Relaxed structures: amorphous SiO2/HfO2 with an oxide layer of 75% Zr and 25% Cs

Each slab has the added oxide between SiO2 below and HfO2 above. Learned potentials melted, quenched and relaxed it. DFT then relaxed only its middle, for up to 12 steps.

A slab (Cs2Hf24O109Si24Zr6), relaxed in r2SCAN:
165
Lattice="10.5 0 0 0 10.5 0 0 0 29" pbc="T T F"
O 3.003 5.303 5.001
O 2.218 7.992 5.034
O 0.328 6.162 5.234
O 0.389 10.054 5.271
Si 1.937 6.441 5.539
O 3.007 0.001 5.564
O 3.948 2.685 5.554
O 8.006 0.011 5.692
Si 4.059 4.326 5.847
O 5.602 4.932 5.781
O 9.13 8.247 5.76
Si 1.809 9.397 5.796
O 8.254 5.712 5.998
Si 9.542 6.713 6.112
Si 9.46 9.825 6.055
Si 3.913 1.186 6.273
O 5.473 0.71 6.429
Si 6.841 5.403 6.778
Si 6.946 0.243 6.935
O 2.064 6.485 7.164
O 3.537 4.511 7.327
O 1.465 8.93 7.359
O 9.767 10.467 7.545
O 6.519 6.773 7.602
O 10.076 6.903 7.638
O 3.166 1.264 7.719
O 7.048 4.171 7.833
O 6.835 9.361 7.805
O 7.665 1.368 7.886
Si 1.074 7.456 7.999
Si 9.141 1.09 8.561
Si 6.793 7.977 8.66
O 10.055 2.446 8.797
O 1.988 3.181 8.849
Si 3.415 3.909 8.789
O 4.855 3.168 8.941
Si 3.052 0.332 9.056
O 3.387 9.224 9.184
Si 6.268 3.878 9.288
O 1.265 7.275 9.595
O 8.087 7.727 9.588
Si 0.603 3.342 9.653
O 5.671 8.239 9.738
O 1.64 0.535 9.839
O 0.179 4.872 9.926
O 9.008 0.377 9.97
O 4.197 1.004 9.978
O 3.304 4.946 10.01
O 5.859 5.237 10.153
O 7.04 2.886 10.341
Si 4.262 8.511 10.389
Si 0.641 6.245 10.733
Si 4.451 5.56 10.976
O 0.84 2.688 11.137
O 3.948 7.1 11.088
Si 8.383 7.704 11.188
Si 1.38 1.173 11.321
O 9.803 6.957 11.297
Si 4.239 0.657 11.54
Si 9.116 0.25 11.56
O 4.299 9.541 11.647
O 8.514 9.27 11.801
Si 6.838 2.269 11.855
O 0.172 0.371 12.022
O 1.531 5.937 12.028
O 5.568 1.301 12.098
O 2.787 1.125 12.165
O 8.193 1.429 12.195
O 7.396 7.203 12.327
O 4.42 4.885 12.446
O 6.58 3.457 12.899
Cs 9.358 4.224 13.427
Si 5.297 4.164 13.68
Zr 7.96 8.501 13.973
Zr 1.958 5.73 14.07
Cs 2.759 9.133 14.147
O 9.75 9.407 14.065
O 4.294 3.097 14.385
O 6.478 9.676 14.464
O 5.895 5.242 14.659
O 1.534 3.98 14.935
O 0.611 6.767 14.856
O 8.509 6.773 14.957
O 3.437 6.48 15.063
O 1.531 1.032 15.166
O 9.056 1.609 15.307
Zr 2.683 2.552 15.542
Zr 10.23 0.102 15.566
O 8.023 3.976 16.007
Hf 7.192 5.735 16.17
O 6.155 7.513 16.19
O 8.45 9.117 16.237
Zr 9.889 7.411 16.411
Zr 6.504 9.581 16.505
O 0.718 9.022 16.595
O 4.193 8.961 16.672
Hf 4.374 6.813 16.809
Hf 8.357 2.388 16.98
O 6.758 1.116 17.162
O 2.576 2.936 17.496
O 5.714 5.237 17.582
O 0.114 5.888 17.577
O 8.32 6.569 17.644
O 9.941 0.709 17.824
O 2.77 5.672 17.819
O 9.882 3.284 18.128
O 2.608 0.354 18.181
Hf 1.182 4.289 18.211
Hf 0.749 9.636 18.531
O 6.022 9.711 18.538
Hf 4.01 9.387 18.618
O 4.486 7.444 18.781
O 9.9 8.251 18.897
O 7.437 2.855 18.959
Hf 6.35 1.097 19.338
O 4.848 2.69 19.298
Hf 9.486 6.392 19.326
O 2.221 8.441 19.263
Hf 6.098 4.426 19.365
Hf 2.971 1.847 19.494
Hf 9.863 1.794 19.635
Hf 2.89 6.552 19.621
O 1.262 2.927 19.766
O 0.954 5.586 19.936
O 7.861 5.374 20.035
O 4.393 0.331 20.088
O 0.808 0.413 20.105
O 8.149 0.573 20.058
O 4.408 5.263 20.132
O 2.724 1.546 21.723
O 6.221 1.547 21.719
O 9.722 1.549 21.72
O 2.725 6.794 21.706
O 6.228 6.798 21.705
O 9.731 6.795 21.704
O 2.728 4.265 21.906
O 6.226 4.268 21.898
O 9.726 4.267 21.904
O 2.726 9.519 21.91
O 6.225 9.521 21.914
O 9.727 9.521 21.908
Hf 0.976 0.135 22.202
Hf 4.475 0.136 22.206
Hf 7.977 0.136 22.203
Hf 0.978 5.382 22.186
Hf 4.476 5.384 22.185
Hf 7.977 5.385 22.184
Hf 2.727 2.8 23.304
Hf 6.226 2.803 23.299
Hf 9.724 2.801 23.302
Hf 2.726 8.043 23.294
Hf 6.227 8.045 23.296
Hf 9.728 8.044 23.292
O 0.972 1.501 23.677
O 4.477 1.505 23.68
O 7.974 1.507 23.675
O 0.976 3.944 23.72
O 4.478 3.949 23.72
O 7.973 3.95 23.718
O 0.976 6.746 23.662
O 4.48 6.751 23.657
O 7.979 6.752 23.657
O 0.976 9.188 23.724
O 4.473 9.192 23.729
O 7.979 9.193 23.724

A slab (Cs2Hf24O109Si24Zr6), relaxed in r2SCAN:
165
Lattice="10.5 0 0 0 10.5 0 0 0 29" pbc="T T F"
O 5.545 3.432 5.037
O 0.218 3.483 5.032
O 7.656 1.917 5.106
O 2.867 2.865 5.07
O 0.972 0.906 5.168
O 0.403 8.743 5.226
O 8.999 10.304 5.225
O 10.279 6.094 5.343
O 8.203 4.44 5.441
Si 1.363 2.436 5.559
Si 7.058 3.302 5.654
Si 0.024 10.211 5.747
Si 9.795 4.607 5.793
O 2.228 7.192 5.755
Si 4.264 2.882 5.916
Si 7.805 0.562 5.97
Si 0.621 7.326 5.966
O 6.435 10.212 5.966
O 4.045 9.175 6.215
O 4.459 1.349 6.445
Si 5.028 10.358 6.748
Si 3.308 7.849 6.764
O 4.31 6.599 7.054
O 1.403 2.57 7.18
O 6.815 3.069 7.224
O 4.238 3.925 7.174
O 10.083 4.404 7.404
O 0.079 10.281 7.384
O 8.265 0.832 7.515
O 2.075 5.135 7.585
O 0.199 7.421 7.55
Si 3.682 5.298 7.807
Si 1.043 3.939 7.98
O 2.537 8.238 8.153
O 5.268 10.115 8.328
Si 9.358 0.05 8.437
Si 6.394 3.253 8.729
Si 1.139 7.804 8.849
O 8.79 9.086 8.809
O 6.291 4.82 9.135
O 5.048 2.477 9.194
O 1.169 3.483 9.492
O 3.678 5.39 9.46
O 7.565 2.614 9.645
O 9.769 0.984 9.699
O 7.643 6.884 9.738
O 1.309 6.495 9.815
Si 5.391 9.708 9.882
O 0.726 8.933 9.96
Si 8.091 8.395 10.084
O 4.636 8.318 10.158
Si 6.862 5.645 10.412
O 6.902 9.44 10.413
Si 2.574 5.857 10.599
Si 4.721 1.992 10.705
O 4.775 0.391 10.787
Si 1.789 3.171 10.944
O 3.212 2.425 11.055
Si 7.455 2.949 11.221
Si 9.924 1.32 11.289
O 7.717 4.571 11.343
O 9.112 8.21 11.314
O 5.756 6.23 11.408
Si 0.081 8.901 11.492
O 2.017 4.65 11.552
Si 4.72 7.481 11.557
O 0.638 2.328 11.668
O 5.904 2.625 11.675
O 3.254 6.824 11.676
O 8.596 2.054 11.92
O 10.25 10.425 11.994
O 0.912 8.258 12.664
O 5.151 8.371 12.792
Cs 10.118 5.38 13.782
Zr 0.94 9.096 14.622
Zr 4.787 8.849 14.723
O 1.019 0.558 14.842
O 2.799 8.218 14.841
O 9.815 8.094 15.141
O 4.408 0.219 15.283
Cs 5.235 4.231 15.56
O 6.442 9.165 15.806
O 4.779 7.345 16.182
O 7.367 1.162 16.258
O 2.526 3.277 16.263
Zr 1.528 1.579 16.473
O 10.48 3.061 16.544
O 1.021 6.267 16.523
O 1.208 8.919 16.703
Zr 5.638 0.427 16.843
Hf 2.797 7.351 16.797
O 8.009 6.511 16.872
Hf 9.803 7.528 17.058
Hf 8.821 2.037 17.203
O 7.728 3.69 17.165
Hf 6.539 7.786 17.389
Zr 1.444 4.475 17.502
O 3.322 5.481 17.532
O 2.929 0.682 17.733
O 8.384 8.897 17.786
O 0.119 0.796 17.91
O 5.392 9.404 18.13
O 5.806 5.813 18.33
O 9.79 5.402 18.358
O 2.966 8.298 18.514
O 5.375 1.748 18.56
Hf 7.653 4.986 18.558
Hf 1.507 9.643 18.635
O 1.598 2.846 18.886
O 0.045 8.318 18.91
O 8.516 1.857 19.135
Hf 3.348 1.736 19.476
O 1.915 5.495 19.501
Zr 4.075 5.48 19.516
O 6.921 7.787 19.522
Hf 8.667 8.907 19.825
Hf 0.038 1.772 19.978
O 7.02 3.802 20.003
O 1.765 0.57 20.098
Hf 5.382 8.99 20.117
Hf 6.633 1.857 20.159
Hf 0.099 5.566 20.189
O 7.04 10.309 20.227
O 4.048 3.568 20.318
O 4.373 0.273 20.545
O 4.359 7.183 20.54
O 9.656 0.051 20.586
O 9.934 3.691 20.557
O 9.303 7.063 20.625
O 0.373 1.905 22.209
O 5.622 1.904 22.207
O 0.375 5.406 22.21
O 5.625 5.407 22.209
O 0.374 8.905 22.209
O 5.624 8.905 22.21
O 3.095 1.903 22.404
O 8.346 1.903 22.403
O 3.095 5.402 22.404
O 8.346 5.402 22.405
O 3.096 8.901 22.405
O 8.345 8.902 22.404
Hf 4.209 0.152 22.692
Hf 9.459 0.152 22.691
Hf 4.209 3.652 22.692
Hf 9.461 3.652 22.693
Hf 4.21 7.152 22.694
Hf 9.46 7.153 22.693
Hf 1.624 1.901 23.793
Hf 6.873 1.901 23.793
Hf 1.624 5.401 23.795
Hf 6.874 5.401 23.794
Hf 1.624 8.899 23.794
Hf 6.874 8.9 23.793
O 0.328 0.154 24.166
O 2.769 0.15 24.215
O 5.577 0.156 24.165
O 8.019 0.15 24.215
O 0.327 3.655 24.167
O 2.77 3.651 24.218
O 5.578 3.655 24.165
O 8.02 3.651 24.217
O 2.768 7.148 24.217
O 0.327 7.156 24.169
O 5.577 7.155 24.168
O 8.018 7.15 24.216

A slab (Cs2Hf24O109Si24Zr6), relaxed in r2SCAN:
165
Lattice="10.5 0 0 0 10.5 0 0 0 29" pbc="T T F"
O 1.528 5.65 5.048
O 10.086 7.745 5.147
O 2.357 2.89 5.249
O 7.409 8.107 5.236
O 4.692 8.739 5.189
O 2.846 0.21 5.297
O 0.362 1.265 5.323
O 3.949 4.829 5.673
Si 0.961 7.053 5.729
O 2.122 8.178 5.668
O 8.904 10.155 5.717
Si 1.901 1.433 5.811
Si 2.369 4.428 5.803
O 8.444 2.309 5.949
Si 8.849 8.543 5.868
Si 3.306 9.261 5.895
O 6.804 4.389 5.962
Si 5.981 8.136 5.999
Si 9.491 1.085 6.169
Si 5.364 5.053 6.443
O 5.612 6.641 6.482
Si 8.04 3.655 6.772
O 9.398 4.539 7.024
O 0.579 6.617 7.247
O 1.598 4.3 7.258
O 6.166 9.104 7.307
O 1.927 1.31 7.444
O 8.875 8.168 7.443
O 3.611 9.394 7.495
O 9.86 1.13 7.756
Si 0.256 5.11 7.762
O 5.057 4.369 7.874
O 7.438 3.297 8.249
Si 4.966 9.235 8.386
Si 0.757 1.27 8.56
Si 9.583 9.016 8.809
O 0.474 10.037 8.941
Si 6.108 3.82 8.974
O 5.183 0.121 9.185
O 0.446 4.889 9.368
O 4.776 8.148 9.579
O 8.356 9.706 9.638
O 0.651 2.329 9.698
O 10.101 7.769 9.732
O 5.462 2.61 9.752
O 2.248 7.664 9.907
O 6.503 5.017 9.972
Si 5.428 1.147 10.393
Si 0.981 3.742 10.413
Si 3.703 7.51 10.632
Si 0.868 7.93 10.701
O 4.194 5.975 10.81
O 2.509 3.467 10.923
O 6.834 0.776 11.135
Si 8.211 10.378 11.135
Si 5.634 5.393 11.283
O 9.577 0.796 11.352
O 4.141 1.249 11.388
O 0.829 9.256 11.641
O 0.107 4.068 11.738
O 0.821 6.68 11.818
Si 2.968 2.244 11.955
O 1.65 1.264 12.109
O 6.47 6.551 12.075
Si 0.384 0.254 12.182
O 5.457 4.105 12.218
O 3.415 8.013 12.163
O 8.214 9.378 12.392
Si 10.486 5.448 12.582
O 8.941 5.826 12.662
Si 7.498 6.215 13.274
O 3.391 2.828 13.39
Zr 2.269 7.063 13.566
O 10.45 0.066 13.723
O 0.853 5.37 13.941
Zr 4.893 4.061 14.153
O 6.912 5.034 14.219
O 3.684 5.769 14.172
Zr 9.173 8.987 14.216
O 7.643 7.421 14.363
O 0.121 7.697 14.444
Cs 8.394 2.245 14.659
Cs 2.588 0.753 15.273
O 2.469 7.777 15.369
O 5.384 2.701 15.579
O 5.33 5.146 16.047
O 8.974 5.562 16.045
O 8.826 9.492 16.034
Zr 0.29 6.294 16.052
Hf 7.045 6.356 16.138
Zr 3.712 6.409 16.297
O 5.392 7.746 16.307
O 1.958 5.178 16.409
Hf 5.42 3.485 17.449
O 0.326 7.772 17.629
O 3.479 2.58 17.663
O 7.374 2.573 17.675
O 7.455 7.657 17.708
O 0.145 2.729 17.838
O 7.084 5.096 17.909
O 3.418 7.679 17.932
O 3.684 10.221 17.932
O 3.871 5.069 18.048
Hf 5.419 9.002 17.983
O 7.048 10.25 17.973
O 0.292 10.344 18.006
O 0.085 5.204 18.055
Zr 8.934 9.2 18.054
Hf 1.932 3.918 18.202
Hf 8.907 3.857 18.299
Hf 1.917 9.085 18.403
O 5.418 2.43 19.29
Hf 7.126 1.248 19.397
Hf 0.183 1.328 19.434
Hf 3.702 1.278 19.385
Hf 7.175 6.473 19.482
Hf 0.15 6.599 19.515
O 5.483 7.733 19.48
Hf 3.773 6.416 19.561
O 8.997 7.738 19.618
O 1.935 2.431 19.661
O 8.909 2.461 19.729
O 1.825 7.739 19.846
O 8.913 10.459 19.803
O 1.975 5.171 19.865
O 8.859 5.169 19.919
O 1.969 10.432 19.931
O 5.395 10.472 19.919
O 5.477 5.307 20.034
O 0.177 1.105 21.592
O 3.678 1.103 21.594
O 7.18 1.106 21.593
O 0.18 6.353 21.591
O 3.679 6.354 21.589
O 7.178 6.356 21.591
O 0.183 3.827 21.788
O 3.681 3.827 21.788
O 7.18 3.828 21.787
O 0.185 9.078 21.789
O 3.681 9.077 21.789
O 7.181 9.079 21.788
Hf 1.931 4.942 22.076
Hf 5.431 4.942 22.075
Hf 8.931 4.942 22.074
Hf 1.933 10.192 22.079
Hf 5.431 10.192 22.078
Hf 8.933 10.192 22.076
Hf 0.181 2.355 23.177
Hf 3.681 2.357 23.178
Hf 7.181 2.357 23.177
Hf 0.182 7.605 23.176
Hf 3.681 7.604 23.176
Hf 7.18 7.606 23.175
O 1.929 1.064 23.548
O 5.431 1.063 23.548
O 8.931 1.06 23.549
O 1.933 6.313 23.545
O 5.429 6.312 23.546
O 8.93 6.31 23.546
O 1.931 3.505 23.605
O 5.432 3.504 23.603
O 8.931 3.501 23.599
O 1.932 8.754 23.608
O 5.431 8.753 23.604
O 8.932 8.75 23.599

A slab (Cs2Hf24O109Si24Zr6), relaxed in r2SCAN:
165
Lattice="10.5 0 0 0 10.5 0 0 0 30" pbc="T T F"
O 2.196 9.582 5.485
O 3.457 1.497 5.624
O 4.907 9.695 5.643
O 2.229 6.995 5.77
O 3.56 4.339 5.867
O 10.252 8.343 6
Si 3.481 10.419 6.055
Si 1.383 8.343 6.204
O 7.583 8.795 6.255
Si 2.72 5.62 6.534
Si 3.714 2.834 6.554
Si 6.082 9.27 6.72
O 9.355 0.16 6.84
O 10.402 2.577 6.765
O 1.267 4.969 6.854
Si 9.071 9.065 6.911
O 5.261 2.635 7.074
O 6.335 0.138 7.535
Si 0.986 3.529 7.529
Si 9.438 1.567 7.621
O 5.471 8.047 7.584
O 2.467 2.821 7.651
O 3.37 10.364 7.696
O 7.912 2.169 7.774
O 3.667 6.087 7.78
O 1.453 8.596 7.81
Si 6.341 1.71 7.89
O 9.073 8.654 8.5
Si 4.519 7.212 8.592
Si 2.511 9.425 8.713
O 0.241 3.894 8.902
O 10.253 1.353 9.015
O 9.43 6.233 9.24
O 3.45 8.221 9.304
O 5.95 1.74 9.465
O 5.526 6.439 9.554
Si 9.187 7.83 9.816
O 1.731 10.288 9.787
Si 10.087 4.913 9.976
Si 0.199 0.099 10.199
O 10.087 9.031 10.549
O 7.754 7.727 10.555
Si 5.078 1.376 10.803
O 3.624 1.917 10.829
O 8.903 4.122 10.778
Si 6.417 6.885 10.832
Cs 3.531 4.601 11.004
O 5.118 10.235 11.118
O 0.603 5.464 11.165
O 6.718 5.462 11.505
O 0.218 0.74 11.682
O 5.446 7.711 11.764
Si 8.101 4.829 12.001
O 3.026 8.69 12.02
O 5.932 2.047 12.061
Si 4.631 9.052 12.079
O 8.396 1.349 12.495
O 9.022 6.031 12.588
Si 0.152 5.985 12.696
O 0.775 7.487 12.942
Si 9.911 1.156 13.037
Si 7.15 2.163 13.085
O 7.672 3.781 13.153
Si 2.36 7.786 13.195
O 3.094 6.383 13.432
Cs 3.164 1.565 13.7
O 0.13 2.442 13.674
O 4.922 9.29 13.65
O 0.588 5.049 13.892
O 9.793 0.033 14.233
O 5.028 4.45 14.392
O 6.826 2.019 14.638
O 2.549 8.646 14.604
Si 4.163 8.931 15.054
Zr 3.467 5.361 15.195
Zr 0.331 3.644 15.338
Zr 6.714 4.054 15.313
O 2.322 3.764 15.508
O 9.571 6.709 15.658
O 4.643 7.563 15.787
O 4.362 10.314 15.831
Si 9.935 0.198 15.862
O 8.775 3.968 15.896
O 10.132 1.789 16.187
Hf 0.617 7.71 16.206
O 0.58 9.679 16.291
O 2.072 6.411 16.413
O 6.875 5.804 16.479
O 8.631 10.426 16.84
O 6.369 3.058 17.023
O 4.304 5.142 17.134
Zr 8.836 5.753 17.311
Hf 8.429 2.276 17.439
O 0.345 4.515 17.646
Zr 5.526 7.016 17.643
Hf 4.906 0.174 17.696
O 6.124 9.041 17.866
O 10.414 7.199 17.999
O 4.064 1.945 18.196
O 3.4 9.589 18.183
Hf 2.251 5.529 18.346
O 8.42 3.995 18.412
O 7.628 7.271 18.449
O 6.929 1.024 18.483
Hf 5.09 3.794 18.471
Zr 8.122 9.476 18.668
O 9.93 1.903 18.805
O 3.557 7.075 18.781
O 3.179 3.982 19.195
O 5.911 5.502 19.208
O 10.159 9.456 19.181
Hf 10.082 3.96 19.776
O 1.019 5.67 19.911
Hf 3.173 2.001 20.049
Hf 10.402 7.412 20.023
Hf 3.481 8.871 19.971
O 4.843 0.226 20.102
O 2.012 0.364 20.092
O 8.989 5.748 20.118
O 8.36 0.196 20.33
Hf 10.492 0.652 20.262
Hf 7.12 6.537 20.405
Hf 6.598 1.111 20.519
O 5.251 2.809 20.489
O 1.295 2.789 20.579
O 5.322 8.005 20.601
O 8.471 8.142 20.634
O 1.639 8.23 20.638
O 8.611 2.916 20.754
O 3.348 9.774 22.235
O 6.851 9.774 22.237
O 10.352 9.775 22.236
O 3.351 4.525 22.255
O 6.853 4.527 22.254
O 10.352 4.527 22.253
O 3.356 2.001 22.444
O 6.855 2.003 22.445
O 10.353 2.004 22.444
O 3.353 7.249 22.438
O 6.853 7.248 22.437
O 10.352 7.248 22.436
Hf 1.605 3.117 22.74
Hf 5.104 3.117 22.741
Hf 8.604 3.119 22.74
Hf 1.603 8.366 22.72
Hf 5.103 8.365 22.72
Hf 8.603 8.364 22.72
Hf 3.354 0.527 23.823
Hf 6.855 0.529 23.824
Hf 10.354 0.529 23.823
Hf 3.353 5.786 23.834
Hf 6.852 5.785 23.834
Hf 10.353 5.785 23.833
O 1.601 4.493 24.209
O 5.103 4.494 24.208
O 8.601 4.493 24.209
O 1.604 9.74 24.188
O 5.102 9.74 24.187
O 8.606 9.738 24.188
O 1.604 1.679 24.26
O 5.106 1.678 24.262
O 8.604 1.677 24.262
O 1.602 6.935 24.253
O 5.103 6.935 24.255
O 8.602 6.934 24.255

A slab (Cs2Hf24O109Si24Zr6), relaxed in r2SCAN:
165
Lattice="10.5 0 0 0 10.5 0 0 0 30" pbc="T T F"
O 2.996 5.014 5.29
O 5.246 6.572 5.63
O 5.366 3.873 5.691
Si 4.455 5.193 5.993
O 7.318 8.254 6.225
O 0.257 4.085 6.254
O 7.016 1.911 6.429
Si 1.819 4.564 6.357
O 10.146 8.079 6.579
Si 5.887 7.631 6.715
O 3.101 0.407 6.811
O 2.465 3.141 6.878
Si 5.922 2.995 6.951
O 1.563 6.036 7.021
O 4.772 8.794 6.968
Si 8.675 8.676 7.063
O 8.685 10.321 7.112
O 2.119 8.527 7.397
Si 8.118 1.306 7.463
Si 0.922 7.451 7.46
Si 3.418 9.474 7.544
Si 3.167 1.871 7.559
O 9.255 2.443 7.574
O 4.739 2.2 7.707
Si 10.026 3.853 7.708
O 4.248 5.209 7.651
O 6.521 4.073 8.042
O 9.201 5.213 8.108
O 6.17 6.789 8.089
O 8.483 7.932 8.489
Si 5.619 5.339 8.561
O 7.323 1.287 8.878
O 0.644 3.569 8.861
O 2.486 1.594 9.014
Si 9.276 6.598 9.007
O 0.328 7.123 8.953
O 3.622 9.763 9.147
O 9.592 0.533 9.763
Si 2.906 0.407 10.023
O 5.347 5.504 10.122
Si 8.022 0.731 10.203
Si 1.068 3.34 10.456
O 8.723 6.251 10.469
O 7.593 9.739 10.708
O 1.597 10.171 10.65
O 2.664 3.491 10.763
Si 0.185 0.403 10.954
O 3.845 1.139 11.111
O 0.599 1.946 11.191
O 0.35 4.446 11.39
O 7.805 1.699 11.481
Si 5.406 5.151 11.699
Si 3.679 2.662 11.757
O 5.059 3.577 11.784
Si 8.318 6.315 12.032
Si 8.353 9.406 12.123
O 9.915 9.954 12.061
O 6.911 5.518 12.228
O 8.134 7.867 12.465
O 4.305 5.964 12.572
Cs 4.716 9.137 12.805
Si 0.363 4.912 12.945
Si 7.263 1.364 13.018
O 9.519 5.846 12.996
O 5.683 1.528 13.167
O 1.738 5.727 13.242
O 3.199 2.546 13.268
O 7.588 10.249 13.251
Si 3.245 5.921 13.864
O 8.024 2.201 14.122
O 0.161 3.792 14.08
Zr 4.781 2.74 14.601
O 3.286 7.305 14.658
O 3.74 4.735 14.867
Cs 0.446 8.398 15.306
O 5.802 8.119 15.368
O 6.177 3.869 15.599
Si 10.402 3.861 15.694
O 5.658 1.197 15.797
O 8.224 0.064 16.097
Hf 7.559 1.937 16.079
O 8.791 3.812 16.07
O 8.145 6.996 16.11
O 3.615 2.541 16.319
O 0.451 5.261 16.284
O 3.164 9.524 16.295
O 0.535 2.574 16.422
Zr 4.213 7.835 16.506
Zr 7.342 8.854 16.471
Hf 7.453 5.268 16.643
Zr 3.804 4.523 17.017
Zr 4.018 0.615 17.058
O 2.812 6.295 17.213
O 5.53 5.898 17.304
O 5.546 9.448 17.455
O 7.089 2.617 17.939
Hf 0.957 5.727 18.199
O 2.352 0.911 18.305
O 2.285 3.99 18.318
Zr 0.837 2.274 18.385
O 7.879 8.933 18.521
O 7.852 5.534 18.623
O 10.321 7.29 18.561
O 9.857 1.003 18.662
O 4.669 4.031 18.902
O 10.291 4.137 18.867
O 4.486 7.682 18.941
O 4.711 0.739 19.002
Hf 5.879 5.86 19.408
Hf 5.965 9.279 19.419
Hf 5.989 2.39 19.544
Hf 8.912 7.679 19.902
O 6.984 0.611 20.044
O 2.059 5.977 20.043
O 6.803 7.48 20.187
O 2.106 9.368 20.24
Hf 3.047 0.642 20.322
Hf 8.933 0.611 20.317
O 6.799 4.055 20.339
Hf 8.806 4.272 20.272
O 1.895 2.394 20.375
Hf 3.081 4.087 20.354
Hf 3.11 7.707 20.46
O 9.614 9.317 20.837
O 4.408 2.439 20.927
O 9.478 2.454 20.902
O 4.475 5.816 20.904
O 9.539 5.974 20.896
O 4.565 9.43 20.925
O 8.458 0.679 22.546
O 8.459 4.156 22.547
O 8.472 7.667 22.542
O 3.207 0.679 22.557
O 3.208 4.157 22.555
O 3.221 7.667 22.552
O 0.499 7.666 22.743
O 5.747 7.667 22.739
O 0.488 0.669 22.752
O 5.736 0.669 22.751
O 0.489 4.162 22.753
O 5.737 4.163 22.751
Hf 4.62 2.416 23.043
Hf 9.872 2.415 23.036
Hf 4.632 5.915 23.033
Hf 9.885 5.914 23.029
Hf 4.632 9.417 23.035
Hf 9.884 9.416 23.027
Hf 1.962 0.667 24.143
Hf 7.215 0.668 24.135
Hf 1.964 4.162 24.142
Hf 7.215 4.162 24.135
Hf 1.97 7.664 24.136
Hf 7.222 7.665 24.127
O 3.258 2.418 24.524
O 8.509 2.417 24.515
O 3.266 5.915 24.506
O 8.517 5.914 24.498
O 3.266 9.418 24.507
O 8.517 9.419 24.496
O 0.814 2.415 24.565
O 6.067 2.417 24.564
O 0.825 5.919 24.56
O 6.077 5.92 24.556
O 0.824 9.412 24.559
O 6.078 9.414 24.557
